Relaxed structures: Cr4VTe8

In Cr4VTe8, one Cr atom in 8 (8-fold site) was replaced by Ti, Cd or Sn. All runs used one cell of 26 atoms, in which the atoms and the lattice relaxed.

Cr4VTe8 (P-3m1), spin-polarized, relaxed in HISS:
{"group": "P-3m1", "cell": {"a": 7.866, "c": 6.352}, "sites": [["Cr", "1a", 0, 0, 0], ["Cr", "3f", 0, 0.5, 0.5], ["Te", "2d", "1/3", "2/3", 0.7372], ["Te", "6i", 0.1675, 0.335, 0.253], ["V", "1b", 0, 0, 0.5]]}

Ti substituting for Cr (8-fold site) in Cr4VTe8 (P-3m1), 1 in 8, spin-polarized, relaxed in PBEsol:
{"group": "P-3m1", "cell": {"a": 7.819, "c": 11.672}, "sites": [["Cr", "1b", 0, 0, 0.5], ["Cr", "6i", 0.004, 0.502, 0.2527], ["Te", "2d", "1/3", "2/3", 0.3797], ["Te", "2d", "1/3", "2/3", 0.8698], ["Te", "6i", 0.167, 0.334, 0.624], ["Te", "6i", 0.1715, 0.3431, 0.1232], ["Ti", "1a", 0, 0, 0], ["V", "2c", 0, 0, 0.246]]}

Ti substituting for Cr (8-fold site) in Cr4VTe8 (P-3m1), 1 in 8, spin-polarized, relaxed in r2SCAN:
{"group": "P-3m1", "cell": {"a": 7.965, "c": 12.285}, "sites": [["Cr", "1b", 0, 0, 0.5], ["Cr", "6i", 0.0019, 0.501, 0.2505], ["Te", "2d", "1/3", "2/3", 0.3701], ["Te", "2d", "1/3", "2/3", 0.8674], ["Te", "6i", 0.1668, 0.3336, 0.628], ["Te", "6i", 0.1687, 0.3373, 0.1242], ["Ti", "1a", 0, 0, 0], ["V", "2c", 0, 0, 0.2478]]}

Ti substituting for Cr (8-fold site) in Cr4VTe8 (P-3m1), 1 in 8, spin-polarized, relaxed in HSE06:
{"group": "P-3m1", "cell": {"a": 7.955, "c": 12.299}, "sites": [["Cr", "1b", 0, 0, 0.5], ["Cr", "6i", 0.0017, 0.5008, 0.2488], ["Te", "2d", "1/3", "2/3", 0.3673], ["Te", "2d", "1/3", "2/3", 0.8686], ["Te", "6i", 0.1676, 0.3351, 0.6289], ["Te", "6i", 0.168, 0.336, 0.1231], ["Ti", "1a", 0, 0, 0], ["V", "2c", 0, 0, 0.2512]]}

Cd substituting for Cr (8-fold site) in Cr4VTe8 (P-3m1), 1 in 8, spin-polarized, relaxed in PBEsol:
{"group": "P-3m1", "cell": {"a": 7.803, "c": 12.181}, "sites": [["Cd", "1a", 0, 0, 0], ["Cr", "1b", 0, 0, 0.5], ["Cr", "6i", 0.0025, 0.5012, 0.261], ["Te", "2d", "1/3", "2/3", 0.3834], ["Te", "2d", "1/3", "2/3", 0.8587], ["Te", "6i", 0.1673, 0.3346, 0.6183], ["Te", "6i", 0.175, 0.35, 0.1377], ["V", "2c", 0, 0, 0.2559]]}

Cd substituting for Cr (8-fold site) in Cr4VTe8 (P-3m1), 1 in 8, spin-polarized, relaxed in r2SCAN:
{"group": "P-3m1", "cell": {"a": 7.938, "c": 12.777}, "sites": [["Cd", "1a", 0, 0, 0], ["Cr", "1b", 0, 0, 0.5], ["Cr", "6i", 0.003, 0.5015, 0.2594], ["Te", "2d", "1/3", "2/3", 0.3765], ["Te", "2d", "1/3", "2/3", 0.8554], ["Te", "6i", 0.1667, 0.3334, 0.6216], ["Te", "6i", 0.172, 0.344, 0.1399], ["V", "2c", 0, 0, 0.2586]]}

Cd substituting for Cr (8-fold site) in Cr4VTe8 (P-3m1), 1 in 8, spin-polarized, relaxed in HSE06:
{"group": "P-3m1", "cell": {"a": 7.912, "c": 12.873}, "sites": [["Cd", "1a", 0, 0, 0], ["Cr", "1b", 0, 0, 0.5], ["Cr", "6i", 0.0021, 0.5011, 0.2622], ["Te", "2d", "1/3", "2/3", 0.3784], ["Te", "2d", "1/3", "2/3", 0.853], ["Te", "6i", 0.1669, 0.3337, 0.6199], ["Te", "6i", 0.1724, 0.3449, 0.1422], ["V", "2c", 0, 0, 0.2547]]}

Cd substituting for Cr (8-fold site) in Cr4VTe8 (P-3m1), 1 in 8, spin-polarized, relaxed in HISS:
{"group": "P-3m1", "cell": {"a": 7.873, "c": 13.088}, "sites": [["Cd", "1a", 0, 0, 0], ["Cr", "1b", 0, 0, 0.5], ["Cr", "6i", 0.0025, 0.5012, 0.2611], ["Te", "2d", "1/3", "2/3", 0.3774], ["Te", "2d", "1/3", "2/3", 0.855], ["Te", "6i", 0.1661, 0.3322, 0.6214], ["Te", "6i", 0.1719, 0.3438, 0.1407], ["V", "2c", 0, 0, 0.2541]]}

Sn substituting for Cr (8-fold site) in Cr4VTe8 (P-3m1), 1 in 8, spin-polarized, relaxed in PBEsol:
{"group": "P-3m1", "cell": {"a": 7.71, "c": 13.203}, "sites": [["Cr", "1b", 0, 0, 0.5], ["Cr", "6i", 0.0018, 0.5009, 0.2742], ["Sn", "1a", 0, 0, 0], ["Te", "2d", "1/3", "2/3", 0.3878], ["Te", "2d", "1/3", "2/3", 0.8388], ["Te", "6i", 0.1687, 0.3374, 0.1607], ["Te", "6i", 0.1693, 0.3385, 0.609], ["V", "2c", 0, 0, 0.2773]]}

Sn substituting for Cr (8-fold site) in Cr4VTe8 (P-3m1), 1 in 8, spin-polarized, relaxed in r2SCAN:
{"group": "P-3m1", "cell": {"a": 7.88, "c": 13.543}, "sites": [["Cr", "1b", 0, 0, 0.5], ["Cr", "6i", 0.002, 0.501, 0.2696], ["Sn", "1a", 0, 0, 0], ["Te", "2d", "1/3", "2/3", 0.3806], ["Te", "2d", "1/3", "2/3", 0.8414], ["Te", "6i", 0.1678, 0.3356, 0.6149], ["Te", "6i", 0.1681, 0.3362, 0.1571], ["V", "2c", 0, 0, 0.2729]]}
